Relaxed surfaces of Cr5O12 (P213)

Miller indices refer to the conventional cell with roughly a = 10.1 Å. A slab's termination, or an adsorbate's site, needn't be the most stable one. Unless it was free, the lattice is the bulk crystal's, which may come from another functional.

A (111) slab (40 Cr and 96 O atoms), relaxed in r2SCAN+U with the first 74 atoms held:
136
Lattice="-7.1449 12.3846 0 -14.2998 0 0 0 0 26.5791" pbc="T T F"
O -4.662 2.098 10.309
O -10.164 2.99 10.307
O -6.642 7.307 10.305
O -16.504 6.712 10.479
O -11.865 7.124 10.481
O -14.545 10.941 10.48
Cr -8.77 2.348 10.882
Cr -4.808 3.624 10.886
Cr -7.892 6.416 10.879
O -8.928 0.746 11.128
O -3.342 4.288 11.131
O -9.198 7.355 11.124
Cr -15.847 5.016 11.163
O -14.047 5.751 11.16
Cr -10.735 8.543 11.159
O -16.599 9.285 11.163
O -12.261 9.745 11.161
Cr -16.34 11.213 11.156
O -3.268 0.114 11.413
O -12.573 2.757 11.417
O -5.632 9.509 11.413
O -15.156 3.333 11.842
O -18.14 11.456 11.849
O -9.616 9.975 11.855
O -8.349 3.071 12.294
O -5.643 3.624 12.299
O -7.474 5.687 12.289
Cr -13.727 2.942 12.568
Cr -19.196 10.413 12.569
Cr -9.995 11.413 12.57
O -16.114 5.63 12.98
O -11.131 8.008 12.978
O -15.683 11.135 12.983
O -13.911 1.537 13.371
Cr -7.159 4.127 13.406
O -20.322 11.274 13.37
O -8.689 11.957 13.374
O -13.317 4.147 13.6
O -18.357 9.451 13.597
O -11.246 11.168 13.601
Cr -0.007 0.001 14.482
O -6.685 2.602 14.525
O -8.716 4.479 14.526
O -6.08 5.308 14.527
Cr -16.272 5.931 14.572
Cr -11.315 7.719 14.57
Cr -15.342 11.122 14.574
O -12.469 6.572 14.779
O -16.693 7.504 14.783
O -13.77 10.701 14.79
O -8.443 0.252 15.18
O -3.163 4.966 15.182
O -9.886 7.165 15.18
O -5.11 0.563 15.308
O -11.272 4.144 15.306
O -5.1 7.693 15.303
Cr -13.084 4.839 15.411
O -14.878 5.603 15.369
Cr -17.883 8.904 15.408
O -11.725 9.093 15.362
O -16.326 10.077 15.366
Cr -11.958 11.032 15.411
O -12.781 0.404 15.614
O -1.127 1.134 15.601
O -7.579 10.858 15.607
Cr -5.846 1.954 15.775
Cr -9.7 4.08 15.775
Cr -5.934 6.36 15.774
O -13.796 3.179 16.143
O -18.962 10.355 16.147
O -10.164 11.247 16.145
O -9.359 2.584 16.317
O -4.72 2.996 16.319
O -7.4 6.813 16.318
O -18.157 12.119 7.145
O -15.747 2.956 7.165
O -9.022 9.658 7.15
Cr -15.378 2.89 8.683
O -13.72 6.628 8.675
O -16.004 8.568 8.676
O -13.187 9.578 8.678
Cr -9.127 10.012 8.67
Cr -18.411 11.859 8.667
O -13.748 2.479 8.84
O -19.589 10.663 8.833
O -9.574 11.635 8.829
Cr -7.162 4.136 8.961
O -11.701 0.896 9.418
O -15.633 4.388 9.357
O -12.183 4.619 9.429
O -18.514 8.239 9.426
O -10.297 9.052 9.358
O -7.68 9.689 9.428
O -16.996 11.323 9.354
O -12.215 11.917 9.425
O -2.071 1.801 9.459
Cr -3.502 0.537 9.646
O -7.577 2.548 9.645
Cr -12.092 2.761 9.65
O -8.33 5.293 9.635
O -5.581 4.562 9.656
Cr -5.87 9.084 9.651
Cr -12.969 6.045 9.911
Cr -16.886 8.207 9.911
Cr -13.059 10.526 9.909
Cr -15.064 2.33 16.687
Cr -8.797 10.57 16.691
Cr -19.065 11.875 16.694
Cr -8.624 0.842 16.927
O -2.062 3.248 16.944
Cr -3.588 4.506 16.925
Cr -9.276 7.042 16.924
O -8.938 8.985 16.948
O -10.48 0.163 16.95
O -6.914 1.672 17.004
O -9.404 5.143 17.007
O -5.158 5.575 17.003
O -12.789 5.461 17.141
O -17.473 8.336 17.135
O -12.642 10.981 17.14
O -17.041 5.671 17.989
O -10.716 7.198 17.978
O -15.19 11.895 17.977
O -14.649 1.66 18.228
O -8.426 11.274 18.225
O -19.856 11.838 18.231
Cr -11.95 6.036 18.498
Cr -17.437 7.326 18.496
Cr -13.566 11.406 18.498
Cr -0.011 0.004 18.76
O -4.541 7.345 19.22
O -5.727 0.211 19.274
O -11.266 4.834 19.262
O -12.931 6.779 19.467
O -16.328 7.799 19.494
O -13.721 10.179 19.458

A (111) slab (40 Cr and 96 O atoms), relaxed in r2SCAN+U with the first 74 atoms held:
136
Lattice="-7.1449 12.3846 0 -14.2998 0 0 0 0 26.5791" pbc="T T F"
O -4.662 2.098 9.029
O -10.164 2.99 9.027
O -6.642 7.307 9.025
O -16.504 6.712 9.199
O -11.865 7.124 9.201
O -14.545 10.941 9.2
Cr -8.77 2.348 9.602
Cr -4.808 3.624 9.606
Cr -7.892 6.416 9.599
O -8.928 0.746 9.848
O -9.198 7.355 9.844
O -3.342 4.288 9.851
Cr -15.847 5.016 9.882
O -14.047 5.751 9.88
Cr -10.735 8.543 9.879
O -16.599 9.285 9.883
O -12.261 9.745 9.881
Cr -16.34 11.213 9.876
O -3.268 0.114 10.133
O -12.573 2.757 10.137
O -5.632 9.509 10.133
O -15.156 3.333 10.562
O -9.616 9.975 10.574
O -18.14 11.456 10.569
O -8.349 3.071 11.014
O -5.643 3.624 11.019
O -7.474 5.687 11.009
Cr -13.727 2.942 11.288
Cr -19.196 10.413 11.289
Cr -9.995 11.413 11.29
O -16.114 5.63 11.7
O -11.131 8.008 11.698
O -15.683 11.135 11.703
O -13.911 1.537 12.091
Cr -7.159 4.127 12.126
O -20.322 11.274 12.09
O -8.689 11.957 12.094
O -13.317 4.147 12.32
O -18.357 9.451 12.317
O -11.246 11.168 12.321
Cr -0.007 0.001 13.202
O -6.685 2.602 13.245
O -8.716 4.479 13.246
O -6.08 5.308 13.247
Cr -16.272 5.931 13.292
Cr -11.315 7.719 13.29
Cr -15.342 11.122 13.294
O -12.469 6.572 13.499
O -16.693 7.504 13.503
O -13.77 10.701 13.51
O -8.443 0.252 13.9
O -3.163 4.966 13.902
O -9.886 7.165 13.9
O -5.11 0.563 14.028
O -11.272 4.144 14.026
O -5.1 7.693 14.023
Cr -13.084 4.839 14.131
O -14.878 5.603 14.089
Cr -17.883 8.904 14.128
O -11.725 9.093 14.082
O -16.326 10.077 14.086
Cr -11.958 11.032 14.131
O -12.781 0.404 14.334
O -1.127 1.134 14.32
O -7.579 10.858 14.327
Cr -5.846 1.954 14.495
Cr -9.7 4.08 14.495
Cr -5.934 6.36 14.494
O -13.796 3.179 14.863
O -18.962 10.355 14.867
O -10.164 11.247 14.865
O -9.359 2.584 15.037
O -4.72 2.996 15.039
O -7.4 6.813 15.038
O -15.721 2.975 5.877
O -9.029 9.663 5.871
O -18.154 12.11 5.863
Cr -15.374 2.894 7.4
O -13.72 6.63 7.395
O -16.004 8.566 7.396
O -13.19 9.579 7.397
Cr -9.13 10.013 7.392
Cr -18.408 11.858 7.386
O -13.75 2.476 7.577
O -19.587 10.664 7.558
O -9.579 11.63 7.56
Cr -7.161 4.136 7.679
O -11.696 0.899 8.13
O -15.632 4.391 8.079
O -12.184 4.619 8.147
O -18.515 8.24 8.147
O -10.297 9.047 8.079
O -7.68 9.689 8.146
O -16.992 11.323 8.075
O -12.218 11.918 8.142
O -2.082 1.802 8.154
Cr -3.511 0.542 8.369
O -7.578 2.546 8.363
Cr -12.082 2.764 8.374
O -5.578 4.563 8.374
O -8.33 5.292 8.355
Cr -5.874 9.083 8.371
Cr -12.97 6.046 8.631
Cr -16.886 8.207 8.631
Cr -13.059 10.525 8.63
Cr -15.067 2.333 15.404
Cr -8.799 10.565 15.407
Cr -19.06 11.876 15.411
Cr -3.593 4.509 15.649
Cr -9.275 7.032 15.647
O -10.466 0.146 15.662
Cr -8.617 0.846 15.651
O -6.919 1.691 15.721
O -2.059 3.26 15.654
O -9.383 5.137 15.725
O -5.167 5.566 15.721
O -8.959 8.981 15.659
O -12.83 5.514 15.855
O -17.431 8.336 15.85
O -12.671 10.915 15.853
O -17.071 5.673 16.736
O -10.7 7.154 16.73
O -15.159 11.932 16.733
O -14.673 1.658 16.946
O -8.413 11.25 16.945
O -19.844 11.862 16.95
Cr -11.924 5.961 17.216
Cr -17.488 7.335 17.217
Cr -13.513 11.469 17.217
Cr -0.012 0.003 17.467
O -5.614 0.322 17.848
O -11.228 4.686 17.841
O -4.633 7.374 17.854
O -12.849 6.628 18.29
O -16.439 7.806 18.28
O -13.627 10.33 18.286

A (111) slab (40 Cr and 96 O atoms), relaxed in r2SCAN+U with the first 40 atoms held:
136
Lattice="-7.1449 12.3846 0 -14.2998 0 0 0 0 26.5791" pbc="T T F"
O -12.849 6.628 5.826
O -16.439 7.806 5.837
O -13.627 10.33 5.831
O -5.614 0.322 6.268
O -11.228 4.686 6.276
O -4.633 7.374 6.263
Cr -0.012 0.003 6.649
Cr -11.924 5.961 6.9
Cr -17.488 7.335 6.9
Cr -13.513 11.469 6.899
O -14.673 1.658 7.171
O -8.413 11.25 7.172
O -19.844 11.862 7.167
O -17.071 5.673 7.381
O -10.7 7.154 7.386
O -15.159 11.932 7.383
O -12.83 5.514 8.262
O -17.431 8.336 8.266
O -12.671 10.915 8.263
O -6.919 1.691 8.395
O -9.383 5.137 8.391
O -5.167 5.566 8.395
O -10.466 0.146 8.455
Cr -8.617 0.846 8.465
O -2.059 3.26 8.462
Cr -3.593 4.509 8.467
Cr -9.275 7.032 8.469
O -8.959 8.981 8.457
Cr -15.067 2.333 8.712
Cr -8.799 10.565 8.709
Cr -19.06 11.876 8.705
O -9.359 2.584 9.079
O -4.72 2.996 9.077
O -7.4 6.813 9.078
O -18.962 10.355 9.249
O -13.796 3.179 9.253
O -10.164 11.247 9.252
Cr -5.846 1.954 9.621
Cr -9.7 4.08 9.621
Cr -5.934 6.36 9.622
O -12.794 0.426 9.726
O -1.14 1.109 9.737
O -7.551 10.857 9.73
Cr -13.083 4.907 9.981
O -14.903 5.636 10.034
Cr -17.827 8.872 9.983
O -11.734 9.058 10.038
O -16.285 10.081 10.033
Cr -12.015 11 9.981
O -5.136 0.544 10.068
O -11.276 4.177 10.067
O -5.071 7.681 10.073
O -8.384 0.256 10.225
O -3.197 5.013 10.224
O -9.91 7.111 10.225
O -12.493 6.571 10.772
O -16.684 7.526 10.771
O -13.756 10.679 10.763
Cr -0.008 0.002 10.909
O -6.647 2.614 10.913
O -8.728 4.438 10.915
O -6.11 5.338 10.912
Cr -16.268 5.942 10.877
Cr -11.325 7.719 10.877
Cr -15.334 11.111 10.874
O -13.392 4.139 11.785
O -18.324 9.52 11.79
O -11.207 11.108 11.788
O -14.033 1.547 11.969
Cr -7.159 4.127 11.978
O -20.255 11.369 11.97
O -8.643 11.841 11.958
O -16.08 5.53 12.433
O -11.06 8.084 12.434
O -15.785 11.156 12.429
Cr -13.765 2.931 12.806
Cr -19.184 10.452 12.807
Cr -9.968 11.384 12.804
O -8.247 3.038 13.232
O -5.662 3.724 13.221
O -7.54 5.614 13.243
O -15.093 3.324 13.67
O -9.637 10.031 13.656
O -18.18 11.413 13.662
O -3.225 0.225 13.849
O -12.496 2.66 13.843
O -5.745 9.49 13.851
O -9.029 0.76 14.331
O -3.303 4.179 14.326
Cr -15.811 5.047 14.337
O -9.135 7.429 14.335
Cr -10.775 8.554 14.337
Cr -16.331 11.161 14.342
O -14.06 5.751 14.364
O -16.605 9.292 14.352
O -12.255 9.722 14.367
Cr -8.832 2.329 14.575
Cr -4.763 3.574 14.568
Cr -7.872 6.479 14.581
O -16.71 6.645 14.821
O -11.715 6.986 14.823
O -14.504 11.125 14.822
O -4.693 2.028 15.061
O -10.211 3.038 15.058
O -6.575 7.325 15.07
Cr -12.881 6.035 15.52
Cr -16.942 8.133 15.517
Cr -13.096 10.596 15.523
Cr -12.088 2.726 15.645
Cr -3.484 0.551 15.651
Cr -5.899 9.108 15.65
O -7.707 2.534 15.884
O -5.504 4.457 15.867
O -8.269 5.405 15.89
O -11.597 0.933 16.045
O -2.155 1.866 15.997
O -12.204 4.563 15.998
O -18.549 8.285 16.008
O -7.7 9.605 16.001
O -12.168 11.922 16.001
O -15.623 4.444 16.144
O -10.344 9.021 16.144
O -16.947 11.285 16.148
O -13.789 2.42 16.377
Cr -7.157 4.131 16.448
O -19.612 10.725 16.404
O -9.523 11.624 16.407
Cr -15.36 2.896 16.718
Cr -9.141 10.022 16.729
Cr -18.407 11.84 16.743
O -13.485 6.729 16.776
O -16.025 8.312 16.762
O -13.393 9.723 16.777
O -15.576 2.908 18.266
O -9.04 9.813 18.274
O -18.272 12.002 18.291

A (111) slab with H2O added as an adsorbate (40 Cr, 2 H and 97 O atoms), relaxed in r2SCAN+U with the first 40 atoms held:
139
Lattice="-7.1449 12.3846 0 -14.2998 0 0 0 0 26.5791" pbc="T T F"
O -12.849 6.628 5.826
O -16.439 7.806 5.837
O -13.627 10.33 5.831
O -5.614 0.322 6.268
O -11.228 4.686 6.276
O -4.633 7.374 6.263
Cr -0.012 0.003 6.649
Cr -11.924 5.961 6.9
Cr -17.488 7.335 6.9
Cr -13.513 11.469 6.899
O -14.673 1.658 7.171
O -8.413 11.25 7.172
O -19.844 11.862 7.167
O -17.071 5.673 7.381
O -10.7 7.154 7.386
O -15.159 11.932 7.383
O -12.83 5.514 8.262
O -17.431 8.336 8.266
O -12.671 10.915 8.263
O -6.919 1.691 8.395
O -9.383 5.137 8.391
O -5.167 5.566 8.395
O -10.466 0.146 8.455
Cr -8.617 0.846 8.465
O -2.059 3.26 8.462
Cr -3.593 4.509 8.467
Cr -9.275 7.032 8.469
O -8.959 8.981 8.457
Cr -15.067 2.333 8.712
Cr -8.799 10.565 8.709
Cr -19.06 11.876 8.705
O -9.359 2.584 9.079
O -4.72 2.996 9.077
O -7.4 6.813 9.078
O -18.962 10.355 9.249
O -13.796 3.179 9.253
O -10.164 11.247 9.252
Cr -5.846 1.954 9.621
Cr -9.7 4.08 9.621
Cr -5.934 6.36 9.622
O -12.794 0.427 9.726
O -1.139 1.109 9.738
O -7.551 10.857 9.731
Cr -13.082 4.906 9.981
O -14.904 5.634 10.036
Cr -17.826 8.872 9.983
O -11.738 9.059 10.037
O -16.283 10.083 10.043
Cr -12.016 11.002 9.981
O -5.135 0.544 10.07
O -11.277 4.177 10.067
O -5.07 7.682 10.074
O -8.386 0.256 10.227
O -3.197 5.014 10.224
O -9.913 7.112 10.224
O -12.496 6.572 10.77
O -16.682 7.526 10.771
O -13.756 10.683 10.77
Cr -0.007 0.001 10.911
O -6.651 2.612 10.908
O -8.729 4.442 10.911
O -6.109 5.335 10.907
Cr -16.269 5.942 10.878
Cr -11.329 7.719 10.875
Cr -15.335 11.115 10.883
O -13.391 4.138 11.786
O -18.315 9.528 11.79
O -11.204 11.109 11.79
O -14.031 1.546 11.972
Cr -7.162 4.124 11.981
O -20.25 11.369 11.973
O -8.639 11.838 11.964
O -16.083 5.53 12.435
O -11.066 8.085 12.433
O -15.784 11.164 12.441
Cr -13.761 2.931 12.808
Cr -19.178 10.454 12.808
Cr -9.966 11.381 12.807
O -8.272 3.044 13.209
O -5.664 3.695 13.207
O -7.517 5.634 13.219
O -15.09 3.323 13.673
O -9.637 10.026 13.657
O -18.18 11.416 13.672
O -12.49 2.66 13.843
O -5.741 9.475 13.841
O -3.22 0.218 13.858
O -3.304 4.159 14.305
Cr -15.823 5.039 14.335
O -9.141 7.42 14.313
Cr -10.776 8.547 14.331
O -8.995 0.775 14.368
O -14.07 5.748 14.371
O -16.635 9.298 14.381
O -12.255 9.719 14.371
Cr -16.33 11.177 14.358
Cr -8.807 2.355 14.586
Cr -4.769 3.559 14.559
Cr -7.884 6.464 14.572
O -16.722 6.643 14.831
O -11.724 6.986 14.824
O -14.505 11.113 14.842
O -4.694 2.019 15.075
O -10.201 3.04 15.081
O -6.598 7.31 15.117
Cr -12.888 6.034 15.522
Cr -16.96 8.126 15.531
Cr -13.094 10.585 15.533
Cr -12.077 2.729 15.643
Cr -5.905 9.104 15.637
Cr -3.488 0.545 15.659
O -7.66 2.627 15.832
O -5.486 4.479 15.826
O -8.313 5.373 15.829
O -2.153 1.854 16.011
O -12.206 4.566 16
O -18.574 8.253 16.042
O -7.701 9.598 16.012
O -12.166 11.911 16.014
O -11.602 0.931 16.054
O -15.638 4.437 16.145
O -10.339 9.009 16.143
O -16.95 11.291 16.166
O -13.788 2.426 16.375
O -19.614 10.719 16.395
O -9.527 11.609 16.427
Cr -7.123 4.217 16.551
Cr -15.359 2.892 16.722
Cr -9.144 10.01 16.737
Cr -18.416 11.839 16.749
O -13.491 6.726 16.781
O -16.043 8.298 16.779
O -13.385 9.705 16.786
H -5.675 5.949 17.828
O -6.538 5.559 18.031
O -15.571 2.908 18.272
H -7.125 6.282 18.286
O -9.038 9.777 18.284
O -18.295 11.994 18.301

A (111) slab with H2O added as an adsorbate (40 Cr, 2 H and 97 O atoms), relaxed in r2SCAN+U with the first 40 atoms held:
139
Lattice="-7.1449 12.3846 0 -14.2998 0 0 0 0 26.5791" pbc="T T F"
O -12.849 6.628 5.826
O -16.439 7.806 5.837
O -13.627 10.33 5.831
O -5.614 0.322 6.268
O -11.228 4.686 6.276
O -4.633 7.374 6.263
Cr -0.012 0.003 6.649
Cr -11.924 5.961 6.9
Cr -17.488 7.335 6.9
Cr -13.513 11.469 6.899
O -14.673 1.658 7.171
O -8.413 11.25 7.172
O -19.844 11.862 7.167
O -17.071 5.673 7.381
O -10.7 7.154 7.386
O -15.159 11.932 7.383
O -12.83 5.514 8.262
O -17.431 8.336 8.266
O -12.671 10.915 8.263
O -6.919 1.691 8.395
O -9.383 5.137 8.391
O -5.167 5.566 8.395
O -10.466 0.146 8.455
Cr -8.617 0.846 8.465
O -2.059 3.26 8.462
Cr -3.593 4.509 8.467
Cr -9.275 7.032 8.469
O -8.959 8.981 8.457
Cr -15.067 2.333 8.712
Cr -8.799 10.565 8.709
Cr -19.06 11.876 8.705
O -9.359 2.584 9.079
O -4.72 2.996 9.077
O -7.4 6.813 9.078
O -18.962 10.355 9.249
O -13.796 3.179 9.253
O -10.164 11.247 9.252
Cr -5.846 1.954 9.621
Cr -9.7 4.08 9.621
Cr -5.934 6.36 9.622
O -12.8 0.417 9.727
O -1.142 1.11 9.736
O -7.565 10.857 9.75
Cr -13.078 4.907 9.981
O -14.899 5.627 10.047
Cr -17.83 8.878 9.98
O -11.731 9.056 10.039
O -16.287 10.085 10.028
Cr -12.011 10.997 9.982
O -5.138 0.544 10.071
O -11.277 4.174 10.058
O -5.07 7.68 10.074
O -8.384 0.257 10.226
O -3.193 5.016 10.229
O -9.905 7.109 10.226
O -12.491 6.573 10.764
O -16.677 7.532 10.752
O -13.757 10.676 10.759
Cr -0.02 0.003 10.921
O -6.651 2.615 10.909
O -8.734 4.438 10.92
O -6.114 5.339 10.913
Cr -16.267 5.951 10.878
Cr -11.321 7.716 10.877
Cr -15.334 11.11 10.871
O -13.331 4.152 11.798
O -18.332 9.527 11.787
O -11.191 11.085 11.775
O -14.007 1.57 11.943
Cr -7.162 4.124 11.974
O -20.267 11.374 11.987
O -8.651 11.909 12.004
O -16.081 5.574 12.446
O -11.059 8.067 12.438
O -15.786 11.149 12.428
Cr -13.743 2.939 12.798
Cr -19.188 10.456 12.812
Cr -9.976 11.377 12.82
O -8.235 3.016 13.223
O -5.66 3.717 13.207
O -7.551 5.599 13.248
O -15.088 3.354 13.622
O -9.603 10.006 13.637
O -18.177 11.413 13.665
O -3.315 0.137 13.89
O -12.516 2.631 13.877
O -5.74 9.49 13.86
O -9.023 0.749 14.334
O -3.297 4.202 14.288
Cr -15.804 5.055 14.326
Cr -10.762 8.556 14.331
O -12.235 9.73 14.346
Cr -16.324 11.148 14.338
O -14.056 5.757 14.376
O -9.133 7.415 14.354
O -16.607 9.277 14.354
Cr -4.749 3.583 14.547
Cr -8.82 2.317 14.569
Cr -7.865 6.47 14.586
O -11.721 7.003 14.846
O -14.5 11.11 14.816
O -16.69 6.633 14.887
O -10.199 3.036 15.043
O -4.662 2.047 15.057
O -6.562 7.318 15.052
Cr -12.876 6.035 15.531
Cr -16.938 8.138 15.539
Cr -13.09 10.576 15.514
Cr -3.497 0.583 15.746
O -1.973 1.793 15.664
Cr -12.059 2.722 15.661
Cr -5.9 9.101 15.658
O -5.489 4.466 15.847
O -7.696 2.529 15.877
O -8.243 5.399 15.907
O -12.185 4.563 15.984
O -18.55 8.283 16.019
O -12.183 11.887 16.036
O -11.55 0.95 16.113
O -15.624 4.366 16.118
O -10.352 9.017 16.147
O -16.936 11.269 16.149
O -7.68 9.509 16.154
O -9.48 11.585 16.345
Cr -7.132 4.12 16.45
O -19.607 10.742 16.37
O -13.737 2.418 16.478
Cr -15.36 2.796 16.603
O -13.389 9.661 16.742
O -13.486 6.701 16.801
O -16.031 8.353 16.787
Cr -9.158 10.005 16.762
Cr -18.39 11.824 16.756
O -3.776 1.21 17.681
H -2.976 1.668 18.038
O -1.542 2.626 18.111
H -3.966 0.453 18.248
O -9.169 9.865 18.325
O -18.257 11.93 18.311

A (111) slab with H2O added as an adsorbate (40 Cr, 2 H and 97 O atoms), relaxed in r2SCAN+U with the first 40 atoms held:
139
Lattice="-7.1449 12.3846 0 -14.2998 0 0 0 0 26.5791" pbc="T T F"
O -12.849 6.628 5.826
O -16.439 7.806 5.837
O -13.627 10.33 5.831
O -5.614 0.322 6.268
O -11.228 4.686 6.276
O -4.633 7.374 6.263
Cr -0.012 0.003 6.649
Cr -11.924 5.961 6.9
Cr -17.488 7.335 6.9
Cr -13.513 11.469 6.899
O -14.673 1.658 7.171
O -8.413 11.25 7.172
O -19.844 11.862 7.167
O -17.071 5.673 7.381
O -10.7 7.154 7.386
O -15.159 11.932 7.383
O -12.83 5.514 8.262
O -17.431 8.336 8.266
O -12.671 10.915 8.263
O -6.919 1.691 8.395
O -9.383 5.137 8.391
O -5.167 5.566 8.395
O -10.466 0.146 8.455
Cr -8.617 0.846 8.465
O -2.059 3.26 8.462
Cr -3.593 4.509 8.467
Cr -9.275 7.032 8.469
O -8.959 8.981 8.457
Cr -15.067 2.333 8.712
Cr -8.799 10.565 8.709
Cr -19.06 11.876 8.705
O -9.359 2.584 9.079
O -4.72 2.996 9.077
O -7.4 6.813 9.078
O -18.962 10.355 9.249
O -13.796 3.179 9.253
O -10.164 11.247 9.252
Cr -5.846 1.954 9.621
Cr -9.7 4.08 9.621
Cr -5.934 6.36 9.622
O -12.791 0.421 9.734
O -1.132 1.109 9.739
O -7.553 10.855 9.733
Cr -13.083 4.905 9.98
O -14.902 5.635 10.028
Cr -17.827 8.874 9.988
O -11.737 9.06 10.039
O -16.287 10.086 10.044
Cr -12.017 11.003 9.978
O -5.135 0.545 10.066
O -11.276 4.177 10.068
O -5.071 7.68 10.072
O -8.38 0.261 10.224
O -3.196 5.013 10.224
O -9.914 7.113 10.226
O -12.495 6.572 10.771
O -16.68 7.525 10.77
O -13.755 10.679 10.76
O -6.645 2.612 10.916
O -8.727 4.437 10.914
O -6.109 5.336 10.911
Cr -16.265 5.942 10.874
Cr -11.33 7.72 10.878
Cr -15.332 11.117 10.877
Cr -7.147 12.377 10.92
O -13.393 4.134 11.785
O -18.32 9.516 11.791
O -11.225 11.132 11.786
O -14.027 1.541 11.98
Cr -7.159 4.126 11.973
O -20.271 11.347 11.99
O -8.657 11.852 11.954
O -16.07 5.525 12.429
O -11.071 8.088 12.437
O -15.771 11.176 12.434
Cr -13.762 2.928 12.811
Cr -19.176 10.443 12.821
Cr -9.985 11.407 12.798
O -8.24 3.041 13.237
O -5.659 3.743 13.223
O -7.558 5.618 13.221
O -9.666 10.046 13.64
O -15.091 3.322 13.674
O -18.165 11.427 13.654
O -3.231 0.247 13.852
O -12.493 2.665 13.85
O -5.672 9.487 13.888
O -3.299 4.193 14.328
Cr -15.801 5.054 14.332
O -9.142 7.445 14.315
Cr -10.783 8.564 14.329
O -16.569 9.303 14.336
Cr -16.331 11.173 14.342
O -9.026 0.773 14.351
O -14.044 5.747 14.362
O -12.262 9.732 14.38
Cr -8.828 2.342 14.584
Cr -4.761 3.595 14.571
Cr -7.882 6.489 14.555
O -16.683 6.656 14.811
O -11.712 7.002 14.84
O -14.499 11.143 14.841
O -6.578 7.321 15.04
O -4.699 2.049 15.068
O -10.208 3.056 15.059
Cr -12.878 6.042 15.528
Cr -16.908 8.147 15.505
Cr -13.094 10.613 15.537
Cr -3.49 0.58 15.653
Cr -12.082 2.738 15.651
Cr -5.92 9.068 15.744
O -7.739 9.737 15.672
O -7.705 2.558 15.895
O -5.499 4.483 15.867
O -8.281 5.422 15.87
O -2.163 1.892 16.015
O -12.197 4.575 16.011
O -18.499 8.299 16.001
O -12.158 11.937 16.012
O -11.571 0.962 16.09
O -15.614 4.461 16.146
O -10.297 9.056 16.135
O -16.951 11.281 16.151
O -13.788 2.432 16.383
Cr -7.158 4.164 16.436
O -19.62 10.762 16.366
O -9.505 11.661 16.419
Cr -9.058 10.063 16.606
Cr -15.356 2.916 16.727
O -15.981 8.333 16.746
Cr -18.408 11.843 16.746
O -13.496 6.732 16.779
O -13.385 9.743 16.797
O -6.328 8.495 17.671
H -7.118 8.971 18.032
O -8.665 9.756 18.118
H -5.576 8.685 18.246
O -15.566 2.935 18.277
O -18.283 11.951 18.305

A (111) slab with H2O added as an adsorbate (40 Cr, 2 H and 97 O atoms), relaxed in r2SCAN+U with the first 37 atoms held:
139
Lattice="-7.1449 12.3846 0 -14.2998 0 0 0 0 26.5791" pbc="T T F"
O -15.721 2.975 5.84
O -9.029 9.663 5.834
O -18.154 12.11 5.826
Cr -18.408 11.858 7.348
Cr -15.374 2.894 7.363
O -13.72 6.63 7.358
O -16.004 8.566 7.358
O -13.19 9.579 7.36
Cr -9.13 10.013 7.355
O -13.75 2.476 7.54
O -19.587 10.664 7.521
O -9.579 11.63 7.523
Cr -7.161 4.136 7.642
O -15.632 4.391 8.042
O -10.297 9.047 8.042
O -16.992 11.323 8.037
O -11.696 0.899 8.093
O -2.082 1.802 8.117
O -12.184 4.619 8.109
O -18.515 8.24 8.11
O -7.68 9.689 8.109
O -12.218 11.918 8.105
Cr -3.511 0.542 8.332
O -7.578 2.546 8.326
Cr -12.082 2.764 8.336
O -5.578 4.563 8.337
O -8.33 5.292 8.318
Cr -5.874 9.083 8.334
Cr -12.97 6.046 8.594
Cr -16.886 8.207 8.594
Cr -13.059 10.525 8.592
O -4.662 2.098 8.992
O -10.164 2.99 8.989
O -6.642 7.307 8.988
O -16.504 6.712 9.162
O -11.865 7.124 9.164
O -14.545 10.941 9.163
Cr -8.792 2.309 9.531
Cr -4.763 3.621 9.54
Cr -7.91 6.455 9.529
O -8.953 0.735 9.759
O -3.323 4.281 9.775
Cr -15.804 5.049 9.805
O -14.033 5.686 9.835
O -9.203 7.368 9.787
Cr -10.787 8.558 9.811
O -16.657 9.304 9.839
O -12.22 9.778 9.833
Cr -16.332 11.163 9.813
O -3.236 0.154 10.141
O -5.697 9.519 10.144
O -12.564 2.695 10.152
O -15.137 3.311 10.551
O -9.652 9.996 10.6
O -18.171 11.431 10.566
O -8.243 3.008 10.889
O -5.625 3.708 10.913
O -7.522 5.626 10.866
Cr -13.742 2.912 11.304
Cr -19.224 10.422 11.306
Cr -10.001 11.427 11.315
O -11.12 7.979 11.644
O -16.101 5.56 11.663
O -15.736 11.253 11.677
Cr -7.153 4.129 12.079
O -20.353 11.278 12.146
O -13.929 1.515 12.156
O -8.691 11.962 12.153
O -13.334 4.108 12.336
O -18.418 9.454 12.337
O -11.24 11.246 12.352
O -8.811 4.392 12.976
O -6.238 5.461 13.125
O -6.539 2.677 13.161
Cr -16.29 5.951 13.221
Cr -11.36 7.688 13.218
Cr -15.313 11.149 13.243
Cr -7.178 12.368 13.236
O -16.617 7.552 13.303
O -13.766 10.597 13.307
O -12.602 6.626 13.371
O -3.26 5.061 13.851
O -9.959 7.032 13.86
O -8.272 0.243 13.969
O -11.683 9.065 14.014
O -16.32 10.134 14.031
O -11.266 4.395 14.069
Cr -13.12 4.945 14.146
O -14.952 5.584 14.086
O -4.91 7.562 14.144
Cr -17.755 8.854 14.145
O -5.365 0.478 14.201
Cr -12.102 10.967 14.17
Cr -9.687 4.071 14.336
O -1.099 1.172 14.442
O -7.706 10.853 14.447
O -12.806 0.29 14.462
Cr -5.874 2.002 14.517
Cr -5.975 6.369 14.474
O -9.544 2.514 14.751
O -13.777 3.222 14.909
O -18.915 10.259 14.94
O -4.596 2.875 15.038
O -7.365 7.04 15.011
O -10.283 11.223 14.955
Cr -15.044 2.392 15.479
O -9.044 5.038 15.521
Cr -8.928 10.531 15.497
Cr -19.038 11.776 15.49
Cr -3.657 4.495 15.583
O -5.371 5.348 15.623
Cr -9.223 6.952 15.565
O -10.446 0.062 15.679
Cr -8.685 1.01 15.708
O -7.052 2.03 15.673
O -2.02 3.356 15.696
O -9.131 8.939 15.719
O -17.119 8.339 15.818
O -12.816 10.636 15.839
O -12.925 5.597 15.9
O -17.282 5.704 16.734
O -15.043 12.082 16.729
O -10.582 6.792 16.767
O -14.643 1.683 17.008
O -8.497 11.236 17.02
O -19.843 11.775 17.027
Cr -11.754 5.553 17.116
Cr -17.649 7.382 17.118
Cr -13.437 11.582 17.127
O -11.043 4.107 17.16
O -5.361 0.466 17.333
H -9.903 2.786 17.318
O -4.909 7.576 17.307
O -9.348 1.969 17.386
Cr -7.176 12.36 17.425
H -8.717 2.077 18.104
O -16.893 7.778 18.434
O -13.477 10.721 18.44
O -12.41 5.869 18.5
